Relaxed structures from a DFT study of these cases:
- interstitial S in TiSi2 (Fddd)
- off-center S on Ti's site in TiSi2 (Fddd)
- S on Si's site in TiSi2 (Fddd)

They can include metastable forms and reference structures, such as a clean host or a free molecule. Learned potentials proposed many of the starting structures, and made any amorphous part.

A periodic cell (SSi128Ti63), relaxed in r2SCAN:
192
Lattice="9.5576 8.2293 8.5228 -9.5576 -8.2293 8.5228 9.5576 -8.2293 -8.5228" pbc="T T T"
Si 8.359 -8.937 -6.392
Ti 8.359 -6.185 -6.391
Si 4.78 -11.009 -4.262
Si 7.165 -9.562 -4.259
Ti 4.774 -8.231 -4.251
Si 7.166 -6.894 -4.26
Si 4.783 -5.455 -4.262
Si 9.562 -5.448 -4.272
Ti 11.959 -4.147 -4.23
Si 3.576 -13.062 -2.128
Ti 3.571 -10.297 -2.135
Si 5.971 -8.949 -2.13
Si 3.566 -7.519 -2.108
Si 8.363 -7.509 -2.129
Ti 5.97 -6.179 -2.127
Ti 10.754 -6.168 -2.134
Si 3.586 -4.843 -2.135
Si 8.371 -4.833 -2.133
Si 13.15 -4.847 -2.113
Si 5.982 -3.396 -2.13
Si 10.754 -3.385 -2.109
Ti 3.588 -2.06 -2.132
Ti 8.376 -2.068 -2.126
Ti 13.153 -2.066 -2.111
Si -0.002 -15.125 0.001
Si 2.385 -13.678 0.01
Ti 4.762 -12.334 0.01
Si 2.326 -11.031 -0.001
Si 0.001 -9.707 0.028
Si 4.771 -9.607 -0.023
Ti 7.162 -8.228 0
Si 4.779 -6.881 0.008
Si 9.557 -6.896 -0.001
Si 11.945 -5.456 0.004
Si 2.385 -5.422 -0.01
Si 7.171 -5.445 -0.004
Ti 4.774 -4.11 -0.002
Ti 9.554 -4.119 0.007
Si 2.389 -2.762 0.003
Si 7.167 -2.78 0
Si 11.948 -2.783 0.009
Si 4.782 -1.333 -0.002
Si 9.563 -1.338 -0.003
Si 14.338 -1.335 0.008
Ti 2.39 -0.001 -0.001
Ti 11.944 -0.005 0.002
Ti 16.723 0.003 0.002
Ti 2.339 -8.215 0.077
Si 1.195 -13.045 2.131
Si -1.183 -11.67 2.107
Ti 5.965 -10.296 2.129
S 1.195 -9.302 2.131
Si 8.362 -8.949 2.129
Si 3.764 -8.837 2.09
Si 5.997 -7.482 2.146
Si 1.195 -7.063 2.131
Ti 8.362 -6.172 2.13
Ti -1.197 -6.132 2.126
Ti 3.587 -6.132 2.135
Si 5.975 -4.832 2.126
Si 10.752 -4.836 2.131
Si 1.195 -4.639 2.131
Si -1.206 -3.367 2.127
Si 3.595 -3.367 2.134
Si 8.362 -3.392 2.13
Si 13.143 -3.392 2.132
Ti 5.975 -2.055 2.128
Ti 10.752 -2.057 2.131
Ti 15.53 -2.055 2.133
Ti 1.195 -2.013 2.131
Si 3.588 -0.708 2.131
Si 8.363 -0.723 2.126
Si 13.142 -0.723 2.136
Si 5.979 0.721 2.123
Si 10.752 0.72 2.131
Si 15.526 0.721 2.138
Si 1.195 0.755 2.131
Ti 3.588 2.045 2.129
Ti 8.365 2.055 2.128
Ti 13.14 2.055 2.133
Si 3.572 -11.67 2.154
Si -1.375 -8.837 2.172
Si 2.388 -9.707 4.233
Ti 0.051 -8.215 4.184
Ti -2.373 -12.334 4.252
Si 0.063 -11.031 4.263
Si 4.793 -11.027 4.276
Si -2.382 -9.607 4.284
Si 7.175 -9.573 4.26
Ti -4.773 -8.228 4.261
Ti 4.768 -8.249 4.27
Si -2.389 -6.881 4.253
Si 2.425 -6.889 4.29
Si 7.173 -6.894 4.269
Si 9.56 -5.456 4.257
Si -4.782 -5.445 4.266
Si 0.004 -5.422 4.272
Si 4.785 -5.44 4.272
Ti -2.385 -4.11 4.264
Ti 2.398 -4.098 4.273
Ti 7.167 -4.114 4.256
Ti 11.95 -4.119 4.254
Si 0 -2.762 4.259
Si 4.782 -2.77 4.263
Si 9.557 -2.783 4.252
Si 2.394 -1.331 4.266
Si 7.167 -1.335 4.253
Si 11.941 -1.338 4.264
Ti 0 -0.001 4.262
Ti 4.781 0.003 4.26
Ti 9.56 -0.005 4.259
Si 2.391 1.334 4.26
Si 7.17 1.335 4.255
Si 11.946 1.332 4.266
Si 4.782 2.771 4.261
Si 9.563 2.772 4.261
Ti 7.175 4.105 4.264
Ti 11.951 4.112 4.26
Si 1.203 -8.977 6.37
Si 5.978 -8.963 6.397
Si -3.582 -8.949 6.392
Si -5.974 -7.509 6.39
Si -1.177 -7.519 6.37
Si 3.589 -7.524 6.403
Si 8.365 -7.52 6.394
Ti -3.58 -6.179 6.388
Ti 1.194 -6.179 6.388
Ti 5.969 -6.18 6.395
Ti 10.751 -6.168 6.396
Si -1.197 -4.843 6.396
Si 3.578 -4.845 6.398
Si 8.355 -4.847 6.374
Si -3.592 -3.396 6.391
Si 1.191 -3.392 6.396
Si 5.966 -3.405 6.388
Si 10.751 -3.385 6.371
Ti -1.199 -2.06 6.393
Ti 3.58 -2.063 6.394
Ti 8.351 -2.066 6.372
Si 1.19 -0.721 6.395
Si 5.969 -0.734 6.387
Si 10.744 -0.748 6.415
Si 3.582 0.709 6.39
Si 8.358 0.705 6.381
Ti 5.978 2.049 6.389
Ti 10.752 2.05 6.396
Si 8.369 3.384 6.387
Si 5.981 4.824 6.396
Si 10.756 4.837 6.388
Ti 8.367 6.167 6.39
Ti -2.384 -8.231 8.512
Si -4.776 -6.894 8.521
Si 0.001 -6.898 8.518
Si 4.777 -6.894 8.529
Si -2.393 -5.455 8.523
Si 2.384 -5.457 8.524
Si 7.165 -5.458 8.523
Ti -0.004 -4.117 8.524
Ti 4.771 -4.125 8.52
Ti 9.546 -4.147 8.491
Si -2.384 -2.788 8.528
Si 2.388 -2.781 8.525
Si 7.154 -2.798 8.508
Si -0.005 -1.338 8.525
Si 4.772 -1.343 8.524
Ti 2.391 -0.005 8.525
Ti 7.179 -0.02 8.514
Si 4.774 1.335 8.515
Si 9.522 1.34 8.494
Si 7.162 2.789 8.513
Ti 4.78 4.115 8.528
Ti 9.549 4.131 8.512
Si 7.165 5.459 8.521
Si 9.553 6.898 8.518
Si 5.981 -4.835 10.649
Si 5.95 0.747 10.639
Si -3.592 -4.835 10.658
Si 1.195 -4.837 10.654
Si -1.193 -3.404 10.656
Si 3.583 -3.404 10.651
Ti 1.195 -2.06 10.654
Ti 5.982 -2.067 10.655
Si 3.585 -0.72 10.655
Si 1.195 0.719 10.654
Ti 3.584 2.058 10.654
Si 5.972 3.397 10.658
Si 0.002 -2.781 12.782
Si 4.774 -2.788 12.779
Si 2.394 -1.338 12.782
Ti -0.001 -0.005 12.782
Si 2.39 1.333 12.785
Si 1.199 -0.721 14.912

A periodic cell (SSi127Ti64), relaxed in r2SCAN:
192
Lattice="9.5576 8.2293 8.5228 -9.5576 -8.2293 8.5228 9.5576 -8.2293 -8.5228" pbc="T T T"
Si 8.273 -9.018 -6.394
Ti 8.417 -6.204 -6.399
Si 4.777 -11.01 -4.258
Ti 4.782 -8.226 -4.263
Si 7.177 -6.886 -4.28
Si 4.778 -5.452 -4.259
Ti 11.947 -4.122 -4.263
Si 7.153 -9.571 -4.248
Si 9.55 -5.397 -4.245
Si 8.374 -7.512 -2.155
Si 3.592 -13.067 -2.135
Ti 3.584 -10.287 -2.129
Si 5.97 -8.947 -2.131
Si 3.583 -7.508 -2.134
Ti 5.979 -6.175 -2.138
Ti 10.75 -6.17 -2.126
Si 3.585 -4.836 -2.13
Si 8.355 -4.838 -2.127
Si 13.144 -4.837 -2.134
Si 5.971 -3.396 -2.131
Si 10.754 -3.391 -2.13
Ti 3.579 -2.06 -2.124
Ti 8.363 -2.057 -2.132
Ti 13.141 -2.059 -2.129
Si 2.397 -13.626 -0.016
Ti 0 -12.352 0.001
Ti 4.778 -12.338 -0.001
Si 2.388 -11.004 0.003
Si 4.78 -9.563 -0.002
Ti 2.389 -8.226 -0.001
Ti 7.173 -8.227 -0.011
Si -0.001 -6.89 0
Si 4.779 -6.888 -0.004
Si 9.557 -6.897 -0.003
Si 7.164 -5.451 -0.001
Si 11.95 -5.453 0
Si 2.387 -5.446 -0.001
Ti 4.775 -4.113 0.001
Ti 9.559 -4.117 -0.001
Si 2.379 -2.774 0.011
Si 7.17 -2.781 -0.003
Si 11.948 -2.779 0
Si 4.794 -1.342 -0.014
Si 9.557 -1.338 0
Si 14.335 -1.335 0.001
Ti 7.165 0.003 0.002
Ti 11.947 0 0
Ti 2.355 0.02 0.073
Si 1.195 -12.981 2.131
Si -1.2 -11.616 2.127
Si 3.589 -11.616 2.134
Ti 1.195 -10.266 2.131
Ti 5.972 -10.288 2.127
Si 8.361 -8.952 2.126
Si -1.196 -8.948 2.131
Si 3.585 -8.948 2.13
Si 1.195 -7.503 2.131
Si 5.972 -7.512 2.121
Ti -1.195 -6.169 2.132
Ti 3.584 -6.169 2.129
Ti 8.363 -6.172 2.128
Si 1.195 -4.823 2.131
Si 5.974 -4.837 2.13
Si 10.752 -4.836 2.131
Si -1.19 -3.403 2.126
Si 3.579 -3.403 2.136
Si 8.363 -3.394 2.13
Si 13.141 -3.394 2.132
Ti 5.978 -2.064 2.128
Ti 10.752 -2.058 2.131
Ti 15.526 -2.064 2.133
Ti 1.195 -1.977 2.131
Si 3.674 -0.788 2.133
Si 8.365 -0.722 2.129
Si 13.14 -0.722 2.133
Si 5.979 0.723 2.139
Si 10.752 0.721 2.131
Si 15.526 0.723 2.123
S 1.195 0.762 2.131
Ti 3.53 2.025 2.138
Ti 8.361 2.057 2.131
Ti 13.144 2.057 2.131
Si 7.159 -6.887 4.248
Ti 0.034 0.02 4.189
Si 4.793 2.792 4.245
Ti -2.389 -12.338 4.262
Si -4.78 -11.005 4.266
Si 0.001 -11.004 4.258
Si 4.778 -11.006 4.263
Si -2.39 -9.563 4.263
Si 2.393 -9.565 4.263
Si 7.167 -9.566 4.254
Ti -4.783 -8.227 4.272
Ti 0 -8.226 4.262
Ti 4.78 -8.227 4.258
Si -2.39 -6.888 4.266
Si 2.391 -6.89 4.261
Si -4.775 -5.451 4.262
Si 4.777 -5.453 4.263
Si 9.555 -5.453 4.261
Si 0.002 -5.446 4.263
Ti -2.386 -4.113 4.26
Ti 2.391 -4.119 4.265
Ti 7.168 -4.116 4.262
Ti 11.946 -4.117 4.263
Si 0.01 -2.774 4.25
Si 4.782 -2.782 4.266
Si 9.557 -2.779 4.261
Si 2.415 -1.345 4.28
Si 7.17 -1.335 4.26
Si 11.947 -1.338 4.262
Ti 4.78 0.007 4.272
Ti 9.557 0 4.261
Si 7.173 1.335 4.265
Si 11.947 1.337 4.26
Si 9.559 2.778 4.26
Ti 11.948 4.115 4.263
Si 2.474 1.353 4.361
Si 8.334 -7.528 6.35
Si 1.194 -8.95 6.393
Si 5.968 -8.955 6.388
Si -3.581 -8.947 6.392
Si -5.984 -7.512 6.417
Si -1.194 -7.508 6.395
Si 3.583 -7.511 6.39
Ti -3.59 -6.175 6.399
Ti 1.196 -6.171 6.392
Ti 5.973 -6.173 6.392
Ti 10.755 -6.17 6.388
Si -1.195 -4.836 6.391
Si 3.586 -4.837 6.396
Si 8.361 -4.837 6.395
Si -3.582 -3.396 6.392
Si 1.195 -3.392 6.391
Si 5.974 -3.395 6.394
Si 10.751 -3.391 6.391
Ti -1.189 -2.06 6.386
Ti 3.587 -2.058 6.399
Ti 8.364 -2.059 6.391
Si 1.191 -0.722 6.382
Si 5.979 -0.725 6.396
Si 10.753 -0.721 6.391
Si 3.613 0.701 6.434
Si 8.364 0.719 6.394
Ti 5.974 2.056 6.392
Ti 10.751 2.058 6.392
Si 8.361 3.392 6.389
Si 5.973 4.834 6.39
Si 10.752 4.837 6.393
Si 9.473 -6.876 8.423
Ti 7.167 -8.222 8.513
Si -4.787 -6.886 8.541
Si 0 -6.893 8.524
Si 4.774 -6.894 8.519
Si -2.389 -5.452 8.521
Si 2.388 -5.451 8.525
Si 7.154 -5.437 8.539
Ti -0.001 -4.114 8.521
Ti 4.781 -4.116 8.527
Si -2.388 -2.775 8.518
Si 2.389 -2.782 8.524
Si 7.169 -2.777 8.521
Si 0 -1.337 8.518
Si 4.78 -1.337 8.53
Si 9.554 -1.335 8.521
Ti 2.386 -0.004 8.529
Ti 7.167 0.002 8.526
Si 4.788 1.343 8.536
Si 7.17 2.776 8.521
Ti 4.779 4.114 8.522
Ti 9.556 4.111 8.519
Si 7.165 5.447 8.518
Si 9.532 6.884 8.504
Si -3.581 -4.83 10.645
Si 1.195 -4.835 10.654
Si 5.97 -4.83 10.662
Si -1.195 -3.393 10.651
Si 3.585 -3.393 10.656
Ti 1.195 -2.056 10.654
Ti 5.975 -2.058 10.657
Si 3.586 -0.722 10.659
Si 1.195 0.725 10.654
Si 5.975 0.717 10.664
Ti 3.584 2.057 10.657
Si 5.973 3.393 10.654
Ti -2.392 -4.116 12.78
Si 0 -2.782 12.783
Si 2.39 -1.337 12.789
Ti 0.003 -0.004 12.778
Si 2.39 1.333 12.787
Ti -1.198 -2.058 14.908
Si 1.198 -0.722 14.925
